Relaxed structures from a DFT study of CH on Se's site in free-standing monolayer 1T-PtSe2

They can include metastable forms and reference structures, such as a clean host or a free molecule. Learned potentials proposed many of the starting structures, and made any amorphous part.

A slab (CHPt25Se49, net moment 1 μB), relaxed in HSE06:
76
Lattice="18.4601 0 0 -9.23 15.9869 0 0 0 19" pbc="T T F"
Se 1.876 1.048 7.881
Se 16.595 1.048 7.872
Se 0.006 4.29 7.872
Se 5.558 1.074 8.035
Se 12.918 1.071 8.024
Se 3.725 4.278 8.027
Se 14.764 4.266 8.031
Se -1.852 7.462 8.024
Se 1.878 7.466 8.03
Se -5.535 13.834 8.035
Se 5.55 13.825 8.03
Se 9.234 13.819 8.027
Se 9.238 1.072 8.078
Se 7.396 4.257 8.117
Se 11.091 4.259 8.11
Se 5.551 7.452 8.117
Se 9.242 7.454 8.137
Se 12.933 7.45 8.11
Se -3.693 10.648 8.078
Se 3.714 10.646 8.079
Se 0.008 10.653 8.054
Se 7.398 10.652 8.117
Se 11.088 10.651 8.117
Se -1.841 13.853 8.055
Se 1.854 13.851 8.054
Pt 0.006 0.128 9.224
Pt -1.718 3.124 9.208
Pt 1.738 3.129 9.225
Pt 3.682 0.006 9.285
Pt 14.795 -0.001 9.272
Pt 0.014 6.372 9.271
Pt 7.385 -0.001 9.359
Pt 5.513 3.188 9.369
Pt 9.244 3.188 9.406
Pt 12.973 3.186 9.358
Pt -3.656 6.357 9.358
Pt 3.682 6.371 9.37
Pt 7.389 6.383 9.425
Pt 11.097 6.383 9.422
Pt -5.522 9.585 9.406
Pt -1.835 9.579 9.355
Pt 1.855 9.582 9.357
Pt 5.547 9.587 9.406
Pt 9.242 9.594 9.425
Pt -7.388 12.815 9.369
Pt -3.69 12.789 9.359
Pt 0.008 12.785 9.357
Pt 3.706 12.787 9.357
Pt 7.4 12.811 9.37
Pt 1.864 15.984 9.355
C 0.14 2.05 10.037
Se 3.593 2.122 10.584
Se 14.908 2.109 10.58
Se -1.756 5.22 10.579
Se 1.791 5.237 10.583
Se 0.011 8.479 10.63
Se -3.719 14.937 10.635
Se 3.738 14.936 10.63
Se -7.425 15.011 10.584
Se 7.436 15.015 10.584
Se 7.373 2.117 10.681
Se 11.127 2.118 10.673
Se 5.513 5.306 10.69
Se 9.245 5.314 10.722
Se 12.973 5.3 10.69
Se -3.654 8.49 10.673
Se 3.678 8.51 10.684
Se 7.388 8.524 10.722
Se 11.096 8.521 10.722
Se -5.531 11.741 10.681
Se -1.837 11.716 10.659
Se 1.853 11.72 10.66
Se 5.545 11.744 10.684
Se 9.238 11.757 10.69
Se 0.011 14.918 10.659
H 0.067 2.092 11.128

A slab (CHPt25Se49, charge -1), relaxed in HSE06:
76
Lattice="18.4601 0 0 -9.23 15.9869 0 0 0 19" pbc="T T F"
Se 16.594 1.05 7.909
Se 1.872 1.051 7.911
Se 0.004 4.29 7.908
Se 3.755 4.297 8.047
Se 14.706 4.299 8.041
Se 9.232 13.784 8.047
Se 5.561 1.084 8.068
Se 9.232 1.085 8.121
Se 12.904 1.083 8.067
Se -1.87 7.468 8.067
Se 1.875 7.468 8.068
Se -3.707 10.647 8.121
Se 3.712 10.646 8.122
Se 0.003 10.654 8.085
Se -5.542 13.827 8.068
Se 5.547 13.827 8.068
Se -1.846 13.856 8.084
Se 1.851 13.855 8.085
Se 7.392 4.268 8.169
Se 11.072 4.268 8.168
Se 5.548 7.461 8.17
Se 9.232 7.46 8.2
Se 12.916 7.462 8.168
Se 7.389 10.649 8.17
Se 11.076 10.649 8.169
Pt 0.002 0.133 9.236
Pt -1.728 3.129 9.23
Pt 1.732 3.129 9.235
Pt 3.678 0.008 9.305
Pt 14.787 0.008 9.304
Pt 0.002 6.375 9.304
Pt 7.38 0.001 9.393
Pt 11.085 0.001 9.393
Pt 5.51 3.189 9.411
Pt 12.954 3.189 9.409
Pt -3.669 6.371 9.409
Pt 3.673 6.371 9.412
Pt -1.843 9.584 9.393
Pt 1.847 9.584 9.394
Pt -7.391 12.818 9.411
Pt -3.695 12.793 9.393
Pt 0.002 12.788 9.386
Pt 3.7 12.793 9.394
Pt 7.395 12.818 9.412
Pt 9.232 3.193 9.459
Pt 7.379 6.389 9.482
Pt 11.086 6.389 9.481
Pt -5.533 9.593 9.459
Pt 5.538 9.593 9.46
Pt 9.232 9.6 9.483
C 0.001 2.131 9.997
Se 3.576 2.12 10.603
Se 14.89 2.121 10.599
Se -1.776 5.229 10.599
Se 1.78 5.23 10.603
Se -7.432 15.028 10.603
Se 7.436 15.028 10.603
Se 7.36 2.107 10.732
Se 11.105 2.107 10.731
Se 5.498 5.303 10.735
Se 12.967 5.303 10.733
Se -3.656 8.514 10.731
Se 0.002 8.485 10.666
Se 3.661 8.514 10.732
Se -1.839 11.725 10.693
Se 1.844 11.725 10.694
Se -5.529 11.757 10.732
Se 5.534 11.757 10.732
Se 9.233 11.772 10.736
Se -3.724 14.94 10.666
Se 0.002 14.915 10.693
Se 3.729 14.94 10.666
Se 9.233 5.314 10.78
Se 7.375 8.532 10.781
Se 11.09 8.532 10.78
H -0.008 2.138 11.092

A slab (CHPt25Se49, charge +1), relaxed in r2SCAN+rVV10:
76
Lattice="18.4222 0 0 -9.2111 15.9541 0 0 0 19" pbc="T T F"
Se 1.871 1.047 7.785
Se 16.558 1.043 7.799
Se 0.008 4.284 7.799
Se 5.535 1.069 7.926
Se 12.897 1.059 7.921
Se 14.766 4.239 7.944
Se 3.668 4.26 7.944
Se -1.837 7.447 7.921
Se 1.862 7.453 7.944
Se -5.527 13.817 7.925
Se 5.53 13.806 7.944
Se 9.198 13.839 7.944
Se 9.216 1.065 7.962
Se 7.367 4.248 7.991
Se 11.067 4.249 7.977
Se 5.518 7.437 8.008
Se 9.212 7.445 8.004
Se 12.907 7.436 7.977
Se -3.683 10.632 7.962
Se 0.006 10.635 7.96
Se 3.693 10.631 7.985
Se 7.372 10.648 8.008
Se 11.058 10.641 7.991
Se -1.839 13.825 7.951
Se 1.846 13.822 7.96
Pt -1.775 3.152 9.119
Pt 3.675 0.006 9.215
Pt 14.759 0 9.216
Pt 0.007 0.152 9.211
Pt 1.714 3.109 9.211
Pt 0.01 6.364 9.216
Pt 7.366 0.003 9.27
Pt 11.065 0.001 9.273
Pt 5.495 3.187 9.275
Pt 9.22 3.185 9.3
Pt 12.942 3.184 9.261
Pt -3.656 6.345 9.261
Pt 3.664 6.359 9.3
Pt 7.367 6.374 9.322
Pt 11.067 6.374 9.308
Pt -5.517 9.568 9.3
Pt -1.837 9.562 9.273
Pt 1.845 9.567 9.29
Pt 5.529 9.571 9.321
Pt 9.217 9.578 9.322
Pt -7.382 12.793 9.275
Pt -3.688 12.765 9.27
Pt 0.002 12.763 9.283
Pt 3.691 12.764 9.29
Pt 7.378 12.792 9.3
C 0.377 1.91 10.12
Se 14.86 2.115 10.539
Se -1.77 5.218 10.539
Se 3.616 2.115 10.551
Se 7.354 2.127 10.602
Se 11.098 2.131 10.593
Se 1.782 5.236 10.568
Se 5.506 5.298 10.625
Se 9.223 5.311 10.634
Se 12.932 5.297 10.614
Se -3.665 8.469 10.593
Se 0 8.467 10.585
Se 3.673 8.492 10.628
Se 7.374 8.506 10.646
Se 11.066 8.502 10.634
Se -5.533 11.713 10.602
Se -1.847 11.693 10.599
Se 1.843 11.7 10.614
Se 5.536 11.719 10.628
Se 9.218 11.728 10.625
Se -3.711 14.906 10.575
Se 0.004 14.898 10.599
Se 3.721 14.912 10.585
Se -7.392 14.955 10.551
Se 7.41 14.984 10.568
H 0.293 1.958 11.215

A slab (CHPt25Se49, charge +1), relaxed in rev-vdW-DF2:
76
Lattice="18.5935 0 0 -9.2967 16.1024 0 0 0 19" pbc="T T F"
Se 16.7 1.049 7.795
Se 1.875 1.064 7.795
Se 0.004 4.338 7.794
Se 5.577 1.084 7.946
Se 13.012 1.071 7.937
Se -1.86 7.52 7.936
Se -5.587 13.951 7.946
Se 9.296 1.078 7.985
Se 3.7 4.302 7.961
Se 7.434 4.287 8.019
Se 11.17 4.289 8.006
Se 14.904 4.277 7.963
Se 1.879 7.528 7.955
Se 5.572 7.505 8.028
Se 9.299 7.513 8.033
Se 13.026 7.505 8.005
Se -3.723 10.734 7.984
Se 0.002 10.738 7.977
Se 3.726 10.731 8.002
Se 7.442 10.745 8.028
Se 11.16 10.74 8.018
Se 5.577 13.932 7.956
Se -1.863 13.958 7.97
Se 1.858 13.953 7.978
Se 9.281 13.967 7.962
Pt -1.765 3.167 9.132
Pt 3.694 0.014 9.233
Pt 14.892 -0.001 9.226
Pt -0.01 0.161 9.216
Pt 1.713 3.149 9.215
Pt 0.009 6.428 9.224
Pt 7.426 0.006 9.292
Pt 11.164 0.002 9.293
Pt 5.536 3.22 9.299
Pt 9.304 3.215 9.329
Pt 13.069 3.211 9.284
Pt -3.684 6.4 9.284
Pt 3.695 6.421 9.316
Pt 7.435 6.433 9.349
Pt 11.173 6.431 9.339
Pt -5.57 9.658 9.328
Pt -1.857 9.654 9.293
Pt 1.859 9.659 9.306
Pt 5.579 9.661 9.341
Pt 9.302 9.667 9.349
Pt -7.457 12.918 9.299
Pt -3.73 12.889 9.292
Pt -0.004 12.885 9.302
Pt 3.721 12.884 9.307
Pt 7.443 12.912 9.317
C 0.319 1.962 10.104
Se 3.63 2.143 10.568
Se 7.415 2.148 10.627
Se 11.203 2.149 10.618
Se 15.012 2.129 10.554
Se -1.775 5.259 10.553
Se 1.792 5.288 10.579
Se 13.06 5.342 10.641
Se 5.55 5.351 10.649
Se -3.697 8.547 10.617
Se -0.002 8.548 10.601
Se 3.702 8.572 10.646
Se -5.59 11.827 10.627
Se -1.869 11.806 10.619
Se 1.855 11.811 10.633
Se 5.583 11.83 10.646
Se 9.298 11.84 10.649
Se -0.003 15.039 10.62
Se -7.478 15.106 10.568
Se -3.757 15.051 10.595
Se 3.753 15.051 10.602
Se 7.473 15.126 10.58
Se 9.308 5.36 10.664
Se 7.439 8.587 10.671
Se 11.168 8.582 10.664
H 0.236 2.01 11.206

A slab (CHPt25Se49, net moment 1 μB), relaxed in rev-vdW-DF2:
76
Lattice="18.5935 0 0 -9.2967 16.1024 0 0 0 19" pbc="T T F"
Se -0.002 4.347 7.843
Se 1.863 1.071 7.871
Se 16.698 1.054 7.851
Se 5.578 1.091 8.032
Se 13.002 1.083 8.019
Se 3.743 4.317 8.017
Se 14.862 4.303 8.019
Se -1.877 7.528 8.014
Se 1.884 7.533 8.016
Se -0.003 10.741 8.046
Se -5.592 13.945 8.032
Se 5.578 13.928 8.02
Se 9.29 13.916 8.015
Se -1.869 13.962 8.049
Se 1.856 13.958 8.047
Se 9.292 1.087 8.077
Se 7.438 4.289 8.119
Se 11.162 4.291 8.115
Se 5.584 7.509 8.11
Se 9.303 7.508 8.138
Se 13.019 7.509 8.112
Se -3.733 10.733 8.075
Se 3.731 10.73 8.071
Se 7.444 10.73 8.11
Se 11.16 10.733 8.116
Pt -0.021 0.142 9.242
Pt -1.713 3.144 9.216
Pt 1.713 3.167 9.24
Pt 3.684 0.019 9.302
Pt 14.891 0.002 9.285
Pt 0.005 6.434 9.279
Pt 7.421 0.007 9.377
Pt 11.162 0.004 9.373
Pt 5.532 3.218 9.39
Pt 9.301 3.215 9.431
Pt 13.07 3.21 9.379
Pt -3.683 6.404 9.377
Pt 3.696 6.423 9.382
Pt 7.433 6.432 9.446
Pt 11.172 6.431 9.447
Pt -5.571 9.659 9.429
Pt -1.859 9.658 9.371
Pt 1.858 9.661 9.371
Pt 5.577 9.66 9.421
Pt 9.301 9.666 9.445
Pt -7.455 12.916 9.389
Pt -3.732 12.892 9.376
Pt -0.006 12.887 9.373
Pt 3.721 12.886 9.373
Pt 7.442 12.907 9.384
C 0.073 2.089 10.051
Se 15.024 2.126 10.614
Se 3.586 2.15 10.623
Se -1.765 5.258 10.612
Se 1.787 5.284 10.618
Se -7.503 15.132 10.623
Se 7.478 15.126 10.619
Se 7.406 2.139 10.726
Se 11.2 2.137 10.719
Se 13.069 5.339 10.733
Se 5.537 5.352 10.733
Se -3.687 8.558 10.717
Se 0 8.552 10.668
Se 3.692 8.575 10.719
Se -5.583 11.836 10.725
Se -1.864 11.812 10.698
Se 1.854 11.813 10.699
Se 5.575 11.835 10.721
Se 9.292 11.847 10.731
Se -0.004 15.034 10.699
Se 3.754 15.049 10.67
Se -3.765 15.056 10.674
Se 9.303 5.357 10.769
Se 7.43 8.59 10.763
Se 11.169 8.587 10.768
H 0.06 2.101 11.157

A slab (CHPt25Se49, charge -1), relaxed in rev-vdW-DF2:
76
Lattice="18.5935 0 0 -9.2967 16.1024 0 0 0 19" pbc="T T F"
Se 1.886 1.058 7.881
Se 16.707 1.058 7.881
Se 0 4.325 7.881
Se 3.779 4.329 8.029
Se 14.815 4.329 8.029
Se 9.297 13.886 8.029
Se 5.599 1.092 8.053
Se 9.297 1.093 8.108
Se 12.995 1.092 8.052
Se -1.885 7.523 8.053
Se 1.885 7.523 8.053
Se -3.735 10.725 8.108
Se 0 10.733 8.072
Se 3.735 10.725 8.108
Se -5.583 13.929 8.053
Se 5.583 13.928 8.052
Se -1.861 13.957 8.072
Se 1.861 13.957 8.072
Se 7.442 4.299 8.154
Se 11.152 4.299 8.154
Se 5.585 7.516 8.154
Se 9.297 7.515 8.184
Se 13.009 7.516 8.154
Se 7.439 10.729 8.154
Se 11.154 10.729 8.154
Pt 0 0.14 9.236
Pt -1.738 3.15 9.236
Pt 1.738 3.151 9.236
Pt 3.702 0.01 9.309
Pt 14.891 0.009 9.309
Pt 0 6.422 9.309
Pt 7.43 0.003 9.403
Pt 11.163 0.003 9.403
Pt 5.546 3.212 9.418
Pt 13.048 3.212 9.418
Pt -3.695 6.417 9.418
Pt 3.695 6.417 9.418
Pt -1.858 9.654 9.403
Pt 1.858 9.654 9.403
Pt -7.447 12.914 9.418
Pt -3.724 12.887 9.403
Pt 0 12.882 9.398
Pt 3.724 12.887 9.403
Pt 7.447 12.914 9.418
Pt 9.297 3.218 9.467
Pt 7.429 6.436 9.488
Pt 11.164 6.436 9.488
Pt -5.576 9.663 9.467
Pt 5.576 9.663 9.467
Pt 9.297 9.671 9.488
C 0 2.147 10.013
Se 3.591 2.139 10.627
Se 15.003 2.138 10.627
Se -1.788 5.261 10.627
Se 1.788 5.261 10.627
Se -7.494 15.144 10.627
Se 7.494 15.144 10.627
Se 0 8.546 10.698
Se -1.856 11.811 10.727
Se 1.856 11.811 10.727
Se 0 15.025 10.727
Se -3.755 15.05 10.697
Se 3.755 15.05 10.698
Se 7.408 2.126 10.762
Se 11.186 2.126 10.762
Se 5.534 5.342 10.765
Se 13.059 5.342 10.765
Se 9.297 5.355 10.809
Se -3.685 8.573 10.762
Se 3.685 8.573 10.762
Se 7.426 8.595 10.81
Se 11.167 8.595 10.809
Se -5.574 11.845 10.762
Se 5.574 11.845 10.762
Se 9.297 11.859 10.765
H 0.001 2.147 11.119
